Relaxed structures from a DFT study of interstitial H in amorphous In-Zn oxide (In:Zn = 2:1)

They can include metastable forms and reference structures, such as a clean host or a free molecule. Learned potentials proposed many of the starting structures, and made any amorphous part.

A periodic cell (HIn48O96Zn24, charge +1), relaxed in r2SCAN:
169
Lattice="13.0111 0 0 0 13.0111 0 0 0 13.0111" pbc="T T T"
O 4.933 6.228 0.113
In 12.102 8.103 0.115
O 8.186 6.569 0.158
In 1.897 9.685 0.234
O 5.594 8.971 0.306
O 7.891 2.758 0.435
Zn 1.635 6.306 0.409
O 4.185 3.552 0.626
In 11.911 4.042 0.591
O 11.036 1.963 0.784
In 2.084 3.108 0.938
O 12.732 6.06 0.96
O 2.668 7.928 1.046
In 2.094 12.869 1.015
O 6.842 11.312 1.082
Zn 6.027 2.959 1.209
In 6.466 7.16 1.317
O 10.678 11.28 1.264
Zn 6.692 0.192 1.428
O 9.938 4.572 1.381
Zn 5.045 10.49 1.374
O 3.141 11.123 1.357
O 0.089 12.651 1.356
In 9.25 9.666 1.47
O 10.729 8.207 1.637
O 0.323 9.449 1.564
O 6.437 4.891 1.834
O 2.226 5.072 1.906
In 9.561 6.545 1.876
In 9.299 2.503 1.969
In 4.281 5.284 2.101
O 2.402 1.49 2.233
O 0.2 3.296 2.195
O 8.333 0.653 2.521
In 12.361 1.377 2.502
O 8.055 8.01 2.481
Zn 9.651 12.336 2.585
O 5.888 1.559 2.727
Zn 1.544 8.295 2.673
In 12.375 10.955 2.699
Zn 0.402 5.271 2.777
O 5.005 7.121 2.844
O 5.096 10.406 3.29
O 9.033 10.617 3.344
Zn 3.017 11.141 3.384
In 3.996 1.881 3.481
O 11.327 12.628 3.526
O 10.705 2.297 3.628
O 8.233 3.414 3.729
Zn 6.667 4.655 3.699
O 0.77 6.96 3.816
In 7.085 10.575 3.806
O 4.639 3.968 3.877
O 9.94 6.219 3.938
O 1.059 11.672 3.905
O 2.565 9.297 3.981
O 3.644 12.879 4.249
In 4.637 8.559 4.26
O 12.126 9.342 4.254
In 7.381 1.499 4.359
In 10.196 4.142 4.512
O 12.254 4.842 4.452
Zn 8.304 7.416 4.576
O 0.019 1.453 4.675
In 11.74 7.16 4.663
O 6.962 8.809 5.003
O 2.633 2.338 5.062
O 7.077 5.905 5.124
O 6.763 12.303 5.054
In 10.966 0.756 5.191
In 0.719 3.425 5.153
In 1.718 0.354 5.3
In 0.995 10.134 5.355
In 1.959 6.822 5.549
Zn 10.679 9.839 5.51
O 8.962 1.063 5.742
O 4.008 7.266 5.785
In 4.7 12.021 5.803
O 6.293 2.491 5.922
In 4.019 3.782 5.933
O 9.939 8.022 5.91
O 2.1 4.837 6.049
O 4.753 9.994 5.984
O 9.988 11.383 6.333
O 2.38 11.554 6.321
O 9.514 3.844 6.461
In 7.442 4.342 6.519
O 12.819 6.872 6.525
Zn 5.754 6.67 6.63
O 1.782 8.634 6.644
In 8.179 12.274 6.672
Zn 6.485 9.358 6.765
O 12.363 10.108 6.809
O 12.687 3.406 6.974
O 5.337 4.885 7.152
O 11.3 0.601 7.251
O 1.438 0.881 7.413
In 3.64 8.968 7.433
Zn 0.022 8.488 7.609
O 5.101 12.947 7.579
In 9.436 2.183 7.811
O 4.066 2.775 7.838
In 12.508 5.236 7.754
O 7.681 6.178 7.822
In 9.423 7.285 7.801
O 7.127 10.781 7.834
H 2.235 5.803 7.936
In 5.989 1.812 8.002
O 5.483 8.141 7.987
In 11.43 11.598 7.954
O 8.077 0.587 8.293
In 12.682 1.784 8.264
In 2.125 12.05 8.33
O 7.545 3.256 8.436
O 10.752 5.907 8.51
O 2.784 6.149 8.655
Zn 2.727 1.903 8.812
Zn 4.172 4.651 8.808
O 3.706 10.617 8.799
O 0.222 11.667 9.127
O 10.908 2.398 9.314
O 0.759 8.614 9.303
Zn 7.985 9.837 9.309
In 5.693 11.856 9.261
O 9.415 8.579 9.454
O 10.134 11.382 9.538
In 7.197 5.008 9.551
O 0.984 2.292 9.772
O 0.146 5.439 9.812
O 2.817 0.249 9.911
Zn 5.377 7.724 9.91
Zn 8.819 12.736 9.913
O 5.322 5.788 10.037
O 5.799 1.004 10.051
In 1.791 7.164 10.342
O 3.508 3.525 10.404
O 7.449 11.416 10.423
In 11.045 5.585 10.526
In 0.273 10.15 10.575
O 8.81 5.643 10.679
O 6.893 8.65 10.674
Zn 3.479 10.278 10.72
In 1.487 4.054 10.764
O 3.638 8.326 10.796
Zn 1.105 0.715 11.044
Zn 10.144 10.222 11.038
O 9.007 1.038 11.273
O 4.913 11.447 11.306
In 10.902 1.875 11.435
O 6.713 3.876 11.371
In 8.709 7.673 11.374
O 12.285 0.335 11.522
In 4.252 0.522 11.489
In 7.141 1.814 11.549
O 2.425 5.724 11.743
O 10.805 7.245 11.727
O 1.89 10.998 11.658
O 10.679 3.97 11.814
In 4.627 4.664 11.791
O 0.838 8.265 11.974
O 11.803 10.206 11.994
In 6.744 10.354 12.104
O 8.822 9.62 12.402
O 2.474 1.109 12.457
O 0.614 3.407 12.504
In 8.526 4.563 12.563
Zn 4.103 7.851 12.634
O 5.744 1.049 12.919
Zn 11.807 12.074 12.876

A periodic cell (HIn48O96Zn24, charge +1), relaxed in HSE06:
169
Lattice="13.0111 0 0 0 13.0111 0 0 0 13.0111" pbc="T T T"
O 4.939 6.233 0.112
In 12.102 8.09 0.107
O 8.184 6.573 0.151
O 5.609 8.976 0.313
In 1.87 9.697 0.251
O 7.893 2.779 0.43
Zn 1.639 6.327 0.412
O 4.179 3.584 0.613
In 11.926 4.027 0.563
O 11.03 1.975 0.791
O 12.729 6.044 0.949
In 2.096 3.145 0.953
O 6.779 11.37 0.993
In 2.106 12.901 1.038
O 2.66 7.959 1.058
Zn 6.016 2.97 1.201
O 9.945 4.58 1.335
In 6.471 7.16 1.315
O 10.697 11.271 1.279
Zn 6.691 0.226 1.409
Zn 5.04 10.514 1.363
O 3.117 11.143 1.367
O 0.108 12.68 1.387
In 9.272 9.648 1.471
O 10.727 8.187 1.609
O 0.31 9.471 1.581
O 6.422 4.897 1.846
O 2.237 5.092 1.917
In 9.567 6.533 1.867
In 9.301 2.521 1.955
In 4.287 5.293 2.099
O 2.455 1.526 2.215
O 0.201 3.296 2.169
O 8.34 0.679 2.508
In 12.349 1.398 2.493
O 8.074 7.97 2.483
Zn 9.644 12.34 2.573
O 5.892 1.571 2.743
Zn 1.516 8.311 2.688
In 12.375 10.973 2.723
Zn 0.392 5.272 2.768
O 5.009 7.127 2.835
O 5.107 10.39 3.276
O 8.959 10.634 3.275
Zn 3.005 11.148 3.393
In 4.009 1.883 3.501
O 11.314 12.641 3.532
O 10.711 2.317 3.625
O 8.251 3.414 3.712
Zn 6.662 4.634 3.705
O 0.759 6.96 3.833
O 4.629 3.963 3.888
O 9.974 6.202 3.919
In 7.064 10.559 3.859
O 1.044 11.675 3.936
O 2.552 9.31 3.988
In 4.607 8.564 4.231
O 12.125 9.338 4.274
O 3.642 12.883 4.27
In 7.414 1.506 4.353
In 10.197 4.146 4.515
O 12.265 4.822 4.459
Zn 8.303 7.396 4.566
O 0.036 1.469 4.658
In 11.747 7.141 4.686
O 6.976 8.801 5.024
O 2.632 2.338 5.067
O 7.085 5.888 5.128
O 6.764 12.29 5.073
In 10.996 0.797 5.175
In 0.719 3.425 5.177
In 1.715 0.357 5.311
In 0.988 10.14 5.372
In 1.948 6.824 5.555
Zn 10.706 9.787 5.581
O 8.991 1.021 5.724
O 3.987 7.281 5.75
In 4.7 12.034 5.816
O 6.344 2.48 5.926
In 3.993 3.792 5.931
O 9.962 7.958 5.926
O 2.099 4.844 6.039
O 4.753 10.01 5.955
O 2.366 11.561 6.332
O 9.489 3.814 6.441
O 9.926 11.26 6.444
In 7.428 4.344 6.532
O 12.831 6.851 6.544
Zn 5.722 6.664 6.593
O 1.786 8.632 6.645
In 8.181 12.262 6.675
Zn 6.471 9.366 6.775
O 12.374 10.099 6.831
O 12.696 3.41 6.992
O 5.319 4.882 7.126
O 11.365 0.538 7.2
O 1.437 0.881 7.412
In 3.643 9 7.398
Zn 0.039 8.479 7.624
O 5.115 12.948 7.58
In 9.404 2.181 7.795
O 4.069 2.776 7.826
In 12.516 5.231 7.781
O 7.689 6.143 7.834
In 9.423 7.24 7.808
O 7.106 10.786 7.848
H 2.221 5.8 7.95
In 5.978 1.817 7.991
O 5.455 8.132 7.961
In 11.418 11.577 7.973
In 12.674 1.768 8.246
O 8.088 0.581 8.275
In 2.111 12.054 8.337
O 7.529 3.252 8.44
O 10.749 5.87 8.52
O 2.761 6.131 8.675
Zn 2.716 1.906 8.794
Zn 4.176 4.66 8.805
O 3.68 10.614 8.774
O 0.221 11.638 9.124
O 10.883 2.311 9.273
O 0.717 8.575 9.344
Zn 8.007 9.846 9.31
In 5.714 11.869 9.257
O 9.389 8.543 9.426
In 7.211 4.999 9.563
O 10.15 11.384 9.581
O 0.969 2.312 9.752
O 0.134 5.424 9.822
O 2.815 0.26 9.896
Zn 5.384 7.724 9.893
Zn 8.817 12.741 9.912
O 5.806 1.009 10.041
O 5.343 5.782 10.029
O 3.503 3.553 10.402
In 1.81 7.173 10.361
O 7.457 11.413 10.425
In 11.049 5.601 10.535
In 0.279 10.144 10.575
O 8.815 5.638 10.694
O 6.898 8.651 10.678
Zn 3.487 10.268 10.695
In 1.49 4.063 10.76
O 3.649 8.319 10.804
Zn 1.106 0.766 11.053
Zn 10.15 10.27 11.108
O 8.987 1.062 11.263
O 4.917 11.454 11.259
In 10.883 1.869 11.407
O 6.714 3.886 11.373
In 8.708 7.678 11.365
O 12.284 0.367 11.543
In 4.258 0.511 11.469
In 7.128 1.835 11.542
O 1.9 10.947 11.648
O 2.418 5.73 11.743
O 10.801 7.259 11.714
O 10.716 3.956 11.781
In 4.623 4.684 11.784
O 0.84 8.242 12.007
O 11.836 10.22 12.004
In 6.741 10.354 12.093
O 2.494 1.068 12.449
O 8.821 9.616 12.417
O 0.654 3.406 12.504
In 8.523 4.574 12.562
Zn 4.109 7.865 12.657
O 5.73 1.091 12.896
Zn 11.843 12.086 12.901

A periodic cell (In48O96Zn24), relaxed in r2SCAN:
168
Lattice="13.0111 0 0 0 13.0111 0 0 0 13.0111" pbc="T T T"
O 4.95 6.227 0.12
In 12.11 8.083 0.113
O 8.19 6.534 0.179
In 1.89 9.645 0.241
O 7.904 2.762 0.39
Zn 1.647 6.384 0.359
O 5.669 8.965 0.354
O 4.168 3.559 0.498
In 11.928 4.053 0.594
O 11.056 1.959 0.761
In 2.087 3.121 0.916
In 2.099 12.858 0.943
O 12.736 6.044 0.997
Zn 6.006 2.962 1.126
O 2.734 7.958 1.138
O 6.836 11.33 1.075
O 3.159 11.123 1.327
O 10.689 11.259 1.268
Zn 6.698 0.202 1.409
O 9.951 4.559 1.375
In 6.48 7.134 1.353
Zn 5.059 10.474 1.405
O 0.106 12.642 1.361
In 9.274 9.635 1.483
O 10.75 8.183 1.645
O 0.336 9.426 1.597
O 6.409 4.85 1.839
O 2.236 5.089 1.849
In 9.303 2.505 1.94
In 9.584 6.522 1.892
In 4.278 5.289 2.09
O 2.444 1.475 2.16
O 0.222 3.291 2.185
O 8.348 0.655 2.48
In 12.377 1.371 2.491
O 8.079 7.983 2.497
Zn 9.645 12.32 2.578
O 5.9 1.577 2.685
Zn 1.554 8.262 2.736
In 12.384 10.938 2.717
Zn 0.452 5.298 2.788
O 5.035 7.094 2.89
O 5.108 10.366 3.32
O 9.037 10.603 3.33
Zn 3.012 11.169 3.347
In 4.007 1.867 3.454
O 11.321 12.617 3.512
O 10.709 2.298 3.592
O 8.25 3.412 3.699
Zn 6.632 4.594 3.711
In 7.1 10.507 3.824
O 4.626 3.953 3.887
O 0.842 6.932 3.923
O 1.053 11.691 3.91
O 9.947 6.218 3.96
O 2.575 9.351 3.969
O 3.682 12.872 4.217
In 7.392 1.483 4.321
In 4.58 8.534 4.302
O 12.133 9.329 4.274
O 12.252 4.85 4.44
In 10.203 4.134 4.5
Zn 8.316 7.379 4.603
O 13.003 1.448 4.653
In 11.782 7.145 4.695
O 2.585 2.343 4.95
O 6.985 8.765 5.029
O 6.76 12.251 5.016
In 0.691 3.413 5.148
O 7.071 5.847 5.14
In 10.948 0.766 5.16
In 1.73 0.38 5.266
In 1.038 10.156 5.36
Zn 10.71 9.818 5.555
O 8.941 1.007 5.691
In 1.951 6.766 5.792
O 4.017 7.194 5.803
In 4.682 11.92 5.779
O 6.369 2.518 5.886
O 9.968 7.997 5.947
In 3.985 3.727 5.96
O 2.07 4.752 6.091
O 4.704 9.892 6.063
O 2.445 11.612 6.284
O 9.543 3.775 6.445
O 9.964 11.351 6.357
In 7.486 4.293 6.521
Zn 5.782 6.609 6.615
O 12.819 6.913 6.593
O 1.776 8.704 6.648
In 8.137 12.253 6.662
Zn 6.465 9.32 6.783
O 12.397 10.16 6.818
O 12.641 3.41 6.969
O 11.263 0.648 7.226
O 1.415 0.905 7.345
O 5.236 4.859 7.255
O 5.347 12.818 7.503
O 4.074 2.391 7.557
In 3.63 8.752 7.587
Zn 0.071 8.554 7.675
In 9.492 2.15 7.83
In 12.601 5.242 7.779
O 7.712 6.108 7.805
In 9.451 7.234 7.822
O 7.192 10.71 7.848
In 11.427 11.646 7.916
In 6.01 1.771 7.953
O 5.588 8.078 8.025
In 12.722 1.768 8.241
O 8.182 0.54 8.31
In 2.214 12.142 8.275
O 7.561 3.213 8.436
O 10.77 5.829 8.494
O 2.801 6.835 8.505
Zn 3.97 5.272 8.72
O 3.696 10.6 8.801
Zn 2.816 2.078 8.88
O 0.261 11.877 9.055
O 10.966 2.356 9.343
Zn 8 9.778 9.322
In 5.753 11.803 9.253
In 7.133 4.977 9.525
O 9.443 8.537 9.489
O 0.555 8.732 9.461
O 10.296 11.369 9.619
O 1.012 2.321 9.762
O 0.164 5.511 9.818
O 2.877 0.309 9.88
Zn 8.908 12.681 9.929
O 5.824 0.981 10.021
O 3.437 3.794 10.033
Zn 5.368 7.82 9.974
O 5.34 5.894 10.075
In 1.813 7.284 10.319
O 7.511 11.392 10.433
In 11.036 5.582 10.513
In 0.206 10.44 10.525
In 1.454 4.115 10.742
O 8.776 5.622 10.656
O 6.921 8.67 10.713
Zn 3.45 10.347 10.722
O 3.662 8.423 10.916
Zn 1.133 0.75 11.003
Zn 10.191 10.094 11.029
O 9.04 1.019 11.274
O 6.658 3.861 11.335
O 4.954 11.438 11.298
In 8.689 7.634 11.402
O 12.332 0.296 11.539
In 4.299 0.482 11.478
In 7.169 1.812 11.491
In 10.94 1.856 11.45
In 4.566 4.72 11.709
O 2.472 5.735 11.701
O 1.862 11.02 11.703
O 10.693 3.97 11.807
O 10.786 7.212 11.753
O 11.852 10.164 12.024
O 0.923 8.067 12.124
In 6.786 10.362 12.131
O 2.51 1.117 12.405
O 8.856 9.585 12.42
O 0.616 3.404 12.475
In 8.533 4.553 12.531
Zn 4.141 7.882 12.715
O 5.776 1.063 12.887
Zn 11.809 12.062 12.906

A periodic cell (HIn48O96Zn24, charge -1), relaxed in r2SCAN:
169
Lattice="13.0111 0 0 0 13.0111 0 0 0 13.0111" pbc="T T T"
O 4.961 6.2 0.121
In 12.118 8.117 0.127
O 8.207 6.516 0.223
In 1.936 9.586 0.209
Zn 1.65 6.298 0.275
O 7.913 2.769 0.416
O 5.619 8.935 0.382
In 11.942 4.061 0.59
O 4.172 3.545 0.709
O 11.054 1.99 0.755
In 2.061 12.743 0.82
In 2.063 3.036 0.866
O 12.728 6.059 0.927
O 6.718 11.383 1.049
O 2.714 7.876 1.104
Zn 6.036 2.993 1.171
O 10.674 11.163 1.215
O 0.058 12.581 1.278
Zn 6.602 0.23 1.37
O 9.968 4.535 1.411
In 6.461 7.134 1.381
Zn 5.043 10.453 1.441
O 3.146 11.065 1.366
O 0.341 9.399 1.544
In 9.253 9.551 1.533
O 10.745 8.095 1.672
O 2.192 5.063 1.81
O 6.422 4.893 1.869
In 9.301 2.489 1.961
In 9.534 6.466 1.964
O 2.409 1.356 2.11
In 4.234 5.294 2.116
O 0.227 3.239 2.164
O 8.316 0.636 2.47
In 12.361 1.321 2.452
Zn 9.607 12.283 2.456
O 8.044 7.916 2.608
In 12.374 10.939 2.635
O 5.88 1.578 2.692
Zn 0.44 5.306 2.735
Zn 1.587 8.26 2.697
O 4.983 7.113 2.911
O 8.999 10.597 3.329
In 3.952 1.88 3.376
O 5.104 10.373 3.38
Zn 3.02 11.197 3.359
O 11.275 12.608 3.424
O 10.673 2.261 3.611
O 8.211 3.401 3.721
Zn 6.605 4.603 3.73
O 4.602 3.955 3.88
O 0.772 6.962 3.85
In 7.085 10.522 3.904
O 1.037 11.707 3.859
O 9.892 6.181 4.028
O 2.567 9.359 3.96
O 12.092 9.35 4.223
O 3.696 12.898 4.24
In 7.352 1.475 4.324
O 12.215 4.842 4.343
In 4.576 8.56 4.359
In 10.183 4.096 4.531
O 12.943 1.413 4.633
In 11.728 7.155 4.64
Zn 8.227 7.408 4.629
O 2.529 2.361 4.881
In 10.86 0.661 5.134
In 0.616 3.404 5.07
O 6.884 8.803 5.147
O 6.746 12.271 5.074
In 1.7 0.4 5.203
O 7.001 5.873 5.159
In 0.984 10.185 5.298
Zn 10.673 9.861 5.49
In 1.87 6.808 5.695
O 8.873 1.065 5.754
O 3.934 7.233 5.819
In 4.669 11.987 5.84
O 6.303 2.531 5.882
In 3.891 3.773 5.909
O 2.001 4.795 5.936
O 9.907 8.054 5.911
O 4.629 9.972 6.228
O 10.016 11.505 6.158
O 2.412 11.659 6.258
O 9.482 3.796 6.471
In 7.428 4.301 6.512
O 12.743 6.905 6.539
Zn 5.704 6.644 6.632
O 1.644 8.712 6.569
In 8.158 12.271 6.703
O 12.376 10.223 6.769
O 12.629 3.47 6.931
Zn 6.384 9.375 6.955
O 11.206 0.688 7.207
O 5.128 4.886 7.226
O 1.333 0.953 7.291
O 3.955 2.43 7.519
Zn 12.995 8.57 7.624
In 3.451 8.793 7.622
O 5.388 12.824 7.597
In 9.431 7.126 7.726
In 12.684 5.276 7.815
O 7.635 6.102 7.808
In 5.872 1.871 7.925
In 9.415 2.136 7.851
O 7.323 10.713 7.921
In 11.398 11.682 7.875
O 5.42 8.084 8.058
In 12.622 1.833 8.205
In 2.055 12.155 8.23
O 7.493 3.213 8.42
O 8.324 0.396 8.465
O 10.779 5.778 8.452
O 2.608 6.992 8.471
Zn 3.801 5.389 8.616
Zn 2.599 1.978 8.673
H 2.466 4.415 8.852
O 2.563 10.245 9.008
O 0.135 12.015 9.091
O 10.904 2.402 9.349
O 9.475 8.383 9.394
Zn 8.38 9.965 9.398
In 6.211 12.093 9.38
In 7.094 4.996 9.548
O 12.924 8.633 9.508
O 10.274 11.028 9.462
O 0.935 2.291 9.728
O 2.828 0.292 9.808
O 0.145 5.517 9.873
O 5.904 1.141 9.991
O 5.195 5.802 10.014
Zn 5.352 7.789 10.003
Zn 9.276 12.571 10.107
In 1.68 7.268 10.294
Zn 11.046 9.144 10.339
In 0.51 10.453 10.404
In 11.014 5.617 10.485
O 6.927 8.673 10.644
O 7.763 11.435 10.61
In 1.608 4.04 10.666
O 8.761 5.686 10.661
Zn 3.567 10.42 10.674
O 3.616 3.093 10.804
Zn 1.041 0.709 10.945
O 3.634 8.44 10.917
O 5.101 11.413 11.053
O 9.114 1.014 11.32
In 4.169 1.09 11.311
O 6.737 3.891 11.363
In 8.634 7.692 11.445
O 12.245 0.284 11.515
In 7.244 1.808 11.528
In 10.976 1.92 11.475
O 2.534 5.71 11.6
O 10.836 7.407 11.582
O 10.666 4.037 11.816
In 4.608 4.65 11.788
O 11.995 10.102 11.838
O 1.948 11.081 11.804
O 0.935 8.038 12.079
In 6.766 10.327 12.126
O 2.343 1.124 12.39
O 0.62 3.492 12.422
In 8.547 4.567 12.54
O 8.639 9.428 12.624
Zn 4.14 7.838 12.67
Zn 11.761 11.882 12.748
O 5.723 1.153 12.821

A periodic cell (HIn48O96Zn24, charge -1), relaxed in HSE06:
169
Lattice="13.0111 0 0 0 13.0111 0 0 0 13.0111" pbc="T T T"
O 4.961 6.204 0.131
In 12.116 8.11 0.118
O 8.202 6.509 0.224
In 1.901 9.602 0.219
Zn 1.65 6.303 0.284
O 7.916 2.787 0.412
O 5.635 8.932 0.395
In 11.954 4.051 0.565
O 11.044 1.998 0.749
O 4.168 3.573 0.699
In 2.076 3.067 0.874
O 12.723 6.046 0.925
In 2.071 12.783 0.862
O 6.66 11.428 0.961
O 2.691 7.908 1.104
Zn 6.026 3.001 1.167
O 10.686 11.16 1.234
O 0.073 12.605 1.306
Zn 6.602 0.256 1.352
O 9.977 4.543 1.38
In 6.462 7.129 1.388
Zn 5.039 10.469 1.425
O 3.12 11.085 1.366
O 0.317 9.415 1.549
In 9.26 9.544 1.519
O 10.732 8.088 1.632
O 2.201 5.074 1.827
In 9.304 2.505 1.947
O 6.405 4.895 1.886
In 9.544 6.46 1.956
O 2.456 1.398 2.104
O 0.223 3.232 2.13
In 4.24 5.291 2.121
In 12.345 1.34 2.447
O 8.321 0.659 2.454
Zn 9.597 12.284 2.459
O 8.06 7.877 2.609
O 5.881 1.581 2.709
Zn 0.431 5.289 2.736
Zn 1.552 8.27 2.702
In 12.372 10.955 2.652
O 4.978 7.109 2.909
O 8.92 10.607 3.262
In 3.964 1.872 3.408
O 5.109 10.351 3.362
Zn 3.014 11.195 3.363
O 11.267 12.618 3.428
O 10.677 2.272 3.6
O 8.231 3.405 3.708
Zn 6.605 4.587 3.74
O 4.597 3.939 3.895
O 0.758 6.955 3.86
In 7.061 10.504 3.95
O 1.023 11.704 3.885
O 9.941 6.169 4.011
O 2.552 9.363 3.957
O 12.095 9.34 4.237
In 7.379 1.489 4.313
In 4.546 8.559 4.335
O 3.693 12.889 4.259
O 12.235 4.805 4.364
In 10.193 4.094 4.529
O 12.954 1.423 4.627
Zn 8.232 7.392 4.624
In 11.741 7.139 4.665
O 2.532 2.345 4.903
In 10.879 0.684 5.12
In 0.626 3.394 5.115
O 6.738 12.244 5.101
In 1.695 0.396 5.217
O 7.023 5.853 5.17
O 6.888 8.789 5.16
In 0.985 10.186 5.31
Zn 10.704 9.818 5.549
O 8.891 1.024 5.713
In 1.866 6.798 5.686
O 3.92 7.241 5.793
O 6.355 2.519 5.892
In 3.886 3.777 5.915
O 2.018 4.795 5.915
O 9.919 8.009 5.935
In 4.661 11.988 5.861
O 4.616 9.974 6.205
O 10.008 11.454 6.19
O 2.398 11.671 6.274
O 9.479 3.761 6.454
In 7.435 4.299 6.531
O 1.65 8.698 6.549
Zn 5.69 6.642 6.598
O 12.757 6.885 6.556
In 8.172 12.257 6.693
O 12.391 10.217 6.785
O 12.662 3.477 6.973
Zn 6.364 9.385 6.955
O 11.231 0.672 7.178
O 5.121 4.895 7.205
O 1.329 0.95 7.3
O 3.978 2.447 7.522
Zn 0.017 8.564 7.637
In 3.448 8.79 7.605
O 5.365 12.827 7.609
In 9.412 2.129 7.839
In 12.675 5.28 7.844
O 7.657 6.077 7.825
In 9.431 7.113 7.752
In 5.882 1.861 7.92
O 7.309 10.723 7.916
In 11.402 11.679 7.869
O 5.406 8.078 8.038
In 12.618 1.823 8.211
In 2.055 12.157 8.247
O 8.325 0.408 8.425
O 7.489 3.212 8.425
O 10.777 5.773 8.473
O 2.61 7.009 8.488
Zn 2.593 1.977 8.647
Zn 3.811 5.404 8.616
H 2.453 4.422 8.854
O 2.59 10.248 8.971
O 0.136 12.001 9.085
O 10.89 2.342 9.334
O 9.473 8.388 9.391
Zn 8.381 9.974 9.388
In 6.189 12.085 9.379
O 12.937 8.645 9.519
O 10.278 11.044 9.452
In 7.107 4.99 9.559
O 0.931 2.306 9.723
O 2.833 0.312 9.802
O 0.138 5.523 9.884
O 5.902 1.134 9.99
O 5.214 5.793 10.012
Zn 5.354 7.786 9.991
Zn 9.245 12.582 10.083
In 1.706 7.279 10.315
Zn 11.044 9.147 10.337
In 0.491 10.46 10.406
In 11.018 5.629 10.5
O 6.936 8.655 10.648
O 7.752 11.435 10.591
In 1.61 4.053 10.66
O 8.766 5.689 10.675
Zn 3.551 10.391 10.665
O 3.614 3.124 10.818
O 3.639 8.419 10.927
Zn 1.039 0.748 10.964
O 5.113 11.346 11.01
O 9.089 1.03 11.304
In 4.159 1.142 11.299
O 6.745 3.898 11.363
O 12.24 0.303 11.533
In 7.231 1.826 11.523
In 10.948 1.909 11.468
In 8.628 7.691 11.456
O 2.53 5.716 11.601
O 10.83 7.412 11.58
O 10.683 4.027 11.795
In 4.606 4.676 11.79
O 11.994 10.108 11.838
O 1.942 11.037 11.778
O 0.926 8.036 12.087
In 6.76 10.32 12.107
O 2.356 1.104 12.395
O 0.654 3.506 12.424
In 8.553 4.572 12.538
O 8.626 9.426 12.628
Zn 4.141 7.852 12.7
O 5.71 1.198 12.804
Zn 11.769 11.883 12.761
